Relaxed structures: 4H SiC(10-10) on R-3m CuGaO2(11-20)

2 cells of SiC(10-10) on 2 of CuGaO2(11-20), with [1-210] along [1-10-1]; the film is strained by −2.2% and −2.9% in the plane and +1.1% along its normal. The learned potential PET-MAD placed the film on the substrate, for up to three pairs of terminations. DFT then relaxed up to 6 Å on each side of the interface, with the rest of the substrate held and the rest of the film rigid, and the same atoms of each slab alone.

The interface (56 C, 30 Cu, 30 Ga, 60 O and 56 Si atoms), relaxed in r2SCAN+rVV10:
232
Lattice="1.7089 5.7267 0 -10.2537 0 0 0 0 53.76" pbc="T T F"
O -5.307 1.853 6.788
O -0.18 1.853 6.788
O -8.362 3.861 6.782
O -3.235 3.861 6.782
Cu -8.543 5.72 6.916
Cu -3.417 5.72 6.916
Ga -6.836 2.856 6.984
Ga -1.709 2.856 6.984
Ga -4.273 2.861 8.155
Ga 0.854 2.861 8.155
O -7.748 1.826 8.323
O -2.621 1.826 8.323
O -5.923 3.894 8.319
O -0.796 3.894 8.319
Cu -5.983 5.723 8.398
Cu -0.856 5.723 8.398
O -5.14 1.857 9.746
O -0.013 1.857 9.746
O -8.529 3.866 9.743
O -3.402 3.866 9.743
Ga -6.835 2.862 9.799
Ga -1.709 2.862 9.799
Cu -8.54 5.725 9.757
Cu -3.413 5.725 9.757
Ga -4.272 2.864 11.208
Ga 0.855 2.864 11.208
O -5.977 3.877 11.25
O -0.85 3.877 11.25
Cu -5.979 5.725 11.249
Cu -0.852 5.725 11.249
O -7.692 1.848 11.25
O -2.565 1.848 11.25
Cu -5.127 0 12.709
Cu 0 0 12.709
O -5.127 1.851 12.709
O 0 1.851 12.709
Ga -6.836 2.863 12.709
Ga -1.709 2.863 12.709
O -8.545 3.876 12.709
O -3.418 3.876 12.709
Cu -7.69 0 14.189
Cu -2.563 0 14.189
O -7.69 1.851 14.189
O -2.563 1.851 14.189
Ga -4.272 2.863 14.189
Ga 0.854 2.863 14.189
O -5.981 3.876 14.189
O -0.854 3.876 14.189
Cu -5.127 0 15.669
Cu 0 0 15.669
O -5.127 1.851 15.669
O 0 1.851 15.669
Ga -6.836 2.863 15.669
Ga -1.709 2.863 15.669
O -8.545 3.876 15.669
O -3.418 3.876 15.669
Cu -7.69 0 17.149
Cu -2.563 0 17.149
O -7.69 1.851 17.149
O -2.563 1.851 17.149
Ga -4.272 2.863 17.149
Ga 0.854 2.863 17.149
O -5.981 3.876 17.149
O -0.854 3.876 17.149
Cu -5.127 0 18.629
Cu 0 0 18.629
O -5.127 1.851 18.629
O 0 1.851 18.629
Ga -6.836 2.863 18.629
Ga -1.709 2.863 18.629
O -8.545 3.876 18.629
O -3.418 3.876 18.629
Cu -7.69 0 20.109
Cu -2.563 0 20.109
O -7.69 1.851 20.109
O -2.563 1.851 20.109
Ga -4.272 2.863 20.109
Ga 0.854 2.863 20.109
O -5.981 3.876 20.109
O -0.854 3.876 20.109
Cu -5.127 0 21.589
Cu 0 0 21.589
O -5.127 1.851 21.589
O 0 1.851 21.589
Ga -6.836 2.863 21.589
Ga -1.709 2.863 21.589
O -8.545 3.876 21.589
O -3.418 3.876 21.589
Cu -7.683 0.001 23.074
O -7.675 1.848 23.057
O -2.567 1.848 23.061
Ga -9.396 2.867 23.068
Ga -4.269 2.858 23.066
O -5.97 3.878 23.064
O -0.869 3.881 23.073
Cu -0.856 5.726 23.063
Cu -5.13 0.004 24.373
Cu 0.001 0.005 24.483
O -5.12 1.859 24.542
O 0.005 1.86 24.503
Ga -6.843 2.876 24.536
O -8.552 3.882 24.5
O -3.398 3.871 24.544
Ga -1.69 2.838 24.551
Cu -7.605 0.05 26.012
O -2.567 1.795 25.99
O -7.675 1.915 26.027
Ga -4.239 2.896 26.042
O -5.931 3.883 26.021
Cu -0.885 5.644 25.974
Ga 0.83 2.864 26.075
O -0.918 3.789 26.142
Cu -5.029 0.017 26.764
O 0.018 1.528 27.221
O -8.593 4.22 27.204
Ga -7.069 3.198 27.419
O -4.702 1.704 27.469
Ga -1.574 2.441 27.527
O -3.533 4.047 27.51
Cu -10.176 0.035 28.425
Si -4.214 4.484 28.99
C -5.92 5.048 29.014
Si -5.082 1.739 29.065
C -6.805 2.28 29.129
C -4.848 0.06 29.844
Si -7.818 0.933 29.828
Si -2.248 2.408 29.891
C -9.595 1.403 29.971
C -4.009 2.923 29.975
Si -6.909 3.883 30.005
C -8.661 4.447 30.013
Si -1.467 5.306 30.242
Si 0.547 3.112 30.704
C -1.232 3.646 30.848
C -2.075 0.822 30.89
Si -0.299 0.24 30.966
Si -5.474 0.258 31.725
C -7.228 0.805 31.687
Si -4.596 3.121 31.734
C -6.352 3.671 31.778
C -4.439 1.506 32.641
Si -7.37 2.402 32.619
C -9.147 2.941 32.581
C -3.567 4.376 32.636
Si -6.503 5.28 32.642
C -9.987 0.086 32.717
Si -2.675 0.985 32.687
Si -1.807 3.831 32.669
Si 0.124 1.7 33.56
C -1.659 2.235 33.575
Si 0.972 4.537 33.556
C -0.805 5.094 33.569
Si -5.017 1.695 34.42
C -6.792 2.238 34.409
Si -4.163 4.558 34.42
C -5.938 5.102 34.409
C -4.863 0.088 35.337
Si -7.792 0.979 35.327
C -9.562 1.52 35.338
Si -2.239 2.41 35.349
C -4.008 2.951 35.337
Si -6.938 3.842 35.327
C -8.708 4.383 35.338
Si -1.384 5.273 35.349
Si -0.317 0.264 36.255
C -2.093 0.807 36.266
Si 0.537 3.127 36.255
C -1.238 3.67 36.266
Si -5.444 0.263 37.111
C -7.22 0.807 37.1
Si -4.59 3.127 37.111
C -6.365 3.67 37.1
C -9.989 0.088 38.028
Si -2.666 0.978 38.039
C -4.436 1.52 38.028
Si -7.365 2.41 38.017
C -9.135 2.952 38.028
Si -1.811 3.842 38.039
C -3.581 4.383 38.028
Si -6.51 5.274 38.017
Si 0.11 1.696 38.945
Si 0.964 4.559 38.945
C -1.666 2.238 38.956
C -0.811 5.102 38.956
Si -5.017 1.695 39.801
C -6.792 2.238 39.79
Si -4.163 4.558 39.801
C -5.938 5.102 39.79
C -4.863 0.088 40.718
Si -7.792 0.979 40.707
C -9.562 1.52 40.718
Si -2.239 2.41 40.729
C -4.008 2.951 40.718
Si -6.938 3.842 40.707
C -8.708 4.383 40.718
Si -1.384 5.273 40.729
Si -0.317 0.264 41.635
C -2.093 0.807 41.646
Si 0.537 3.127 41.635
C -1.238 3.67 41.646
Si -5.417 0.257 42.493
C -7.21 0.805 42.462
Si -4.563 3.12 42.493
C -6.356 3.668 42.462
Si -7.354 2.409 43.347
Si -6.5 5.272 43.347
C -9.976 0.085 43.436
C -4.428 1.519 43.38
C -9.121 2.949 43.436
C -3.574 4.382 43.38
Si -2.658 0.976 43.457
Si -1.804 3.839 43.457
Si 0.075 1.708 44.322
Si 0.929 4.571 44.322
C -1.67 2.238 44.379
C -0.816 5.102 44.379
C -6.759 2.23 45.092
C -5.905 5.093 45.092
Si -4.963 1.685 45.206
Si -4.109 4.548 45.206
C -4.912 0.109 46.048
Si -7.653 0.938 45.978
C -4.057 2.973 46.048
Si -6.798 3.801 45.978
C -9.41 1.475 46.254
Si -2.359 2.448 46.333
C -8.556 4.338 46.254
Si -1.505 5.311 46.333
Si -0.417 0.295 46.83
Si 0.438 3.158 46.83
C -2.041 0.792 46.977
C -1.186 3.656 46.977

The strained slab of 4H SiC(10-10) alone (56 C and 56 Si atoms), relaxed in r2SCAN+rVV10:
112
Lattice="1.7089 5.7267 0 -10.2537 0 0 0 0 32" pbc="T T F"
C -6.71 2.233 7.065
C -5.855 5.096 7.065
Si -5.077 1.733 7.17
Si -4.223 4.596 7.171
Si -7.863 1.019 7.747
Si -7.009 3.883 7.747
C -4.672 0.051 7.758
C -3.817 2.914 7.758
C -9.613 1.555 7.966
C -8.759 4.419 7.966
Si -2.062 2.376 8.065
Si -1.208 5.24 8.065
Si -0.26 0.266 8.831
Si 0.595 3.129 8.831
C -2.033 0.807 8.934
C -1.179 3.67 8.934
C -7.213 0.821 9.639
C -6.359 3.685 9.639
Si -5.449 0.283 9.681
Si -4.595 3.146 9.681
C -9.963 0.099 10.64
C -4.414 1.531 10.584
Si -7.341 2.421 10.579
C -9.109 2.962 10.64
C -3.56 4.394 10.585
Si -6.487 5.284 10.579
Si -2.65 0.992 10.681
Si -1.795 3.855 10.681
Si 0.149 1.702 11.536
Si 1.004 4.565 11.536
C -1.641 2.248 11.562
C -0.787 5.112 11.562
Si -5 1.708 12.392
C -6.775 2.251 12.381
Si -4.146 4.571 12.392
C -5.921 5.114 12.381
C -4.846 0.101 13.309
Si -7.775 0.991 13.298
C -9.545 1.533 13.309
Si -2.221 2.423 13.32
C -3.991 2.964 13.309
Si -6.921 3.855 13.298
C -8.691 4.396 13.309
Si -1.367 5.286 13.32
Si -0.3 0.277 14.226
C -2.076 0.819 14.237
Si 0.554 3.14 14.226
C -1.221 3.683 14.237
Si -5.427 0.276 15.082
C -7.202 0.82 15.071
Si -4.573 3.139 15.082
C -6.348 3.683 15.071
C -9.972 0.101 15.999
Si -2.649 0.991 16.01
C -4.418 1.532 15.999
Si -7.348 2.423 15.988
C -9.118 2.964 15.999
Si -1.794 3.854 16.01
C -3.564 4.396 15.999
Si -6.493 5.286 15.988
Si 0.127 1.708 16.917
C -1.649 2.251 16.927
Si 0.981 4.572 16.917
C -0.794 5.114 16.927
Si -5 1.708 17.772
C -6.775 2.251 17.761
Si -4.146 4.571 17.772
C -5.921 5.114 17.761
C -4.846 0.101 18.689
Si -7.775 0.991 18.678
C -9.545 1.533 18.69
Si -2.221 2.423 18.701
C -3.991 2.964 18.689
Si -6.921 3.855 18.678
C -8.691 4.396 18.69
Si -1.367 5.286 18.701
Si -0.3 0.277 19.607
C -2.076 0.819 19.617
Si 0.554 3.14 19.607
C -1.221 3.683 19.617
C -7.193 0.818 20.433
C -6.338 3.681 20.433
Si -5.4 0.269 20.465
Si -4.546 3.133 20.465
Si -7.337 2.421 21.319
Si -6.483 5.285 21.319
C -9.959 0.098 21.407
Si -2.641 0.989 21.428
C -4.411 1.531 21.352
C -9.104 2.962 21.407
Si -1.787 3.852 21.428
C -3.557 4.395 21.352
Si 0.092 1.72 22.294
Si 0.946 4.584 22.294
C -1.653 2.251 22.35
C -0.799 5.114 22.35
C -6.742 2.242 23.063
C -5.888 5.106 23.063
Si -4.946 1.697 23.177
Si -4.091 4.561 23.177
Si -7.636 0.95 23.949
Si -6.781 3.814 23.949
C -4.895 0.122 24.02
C -4.04 2.985 24.02
C -9.393 1.487 24.225
C -8.539 4.351 24.225
Si -2.342 2.461 24.304
Si -1.487 5.324 24.304
Si -0.4 0.308 24.801
Si 0.455 3.171 24.801
C -2.023 0.805 24.948
C -1.169 3.669 24.948
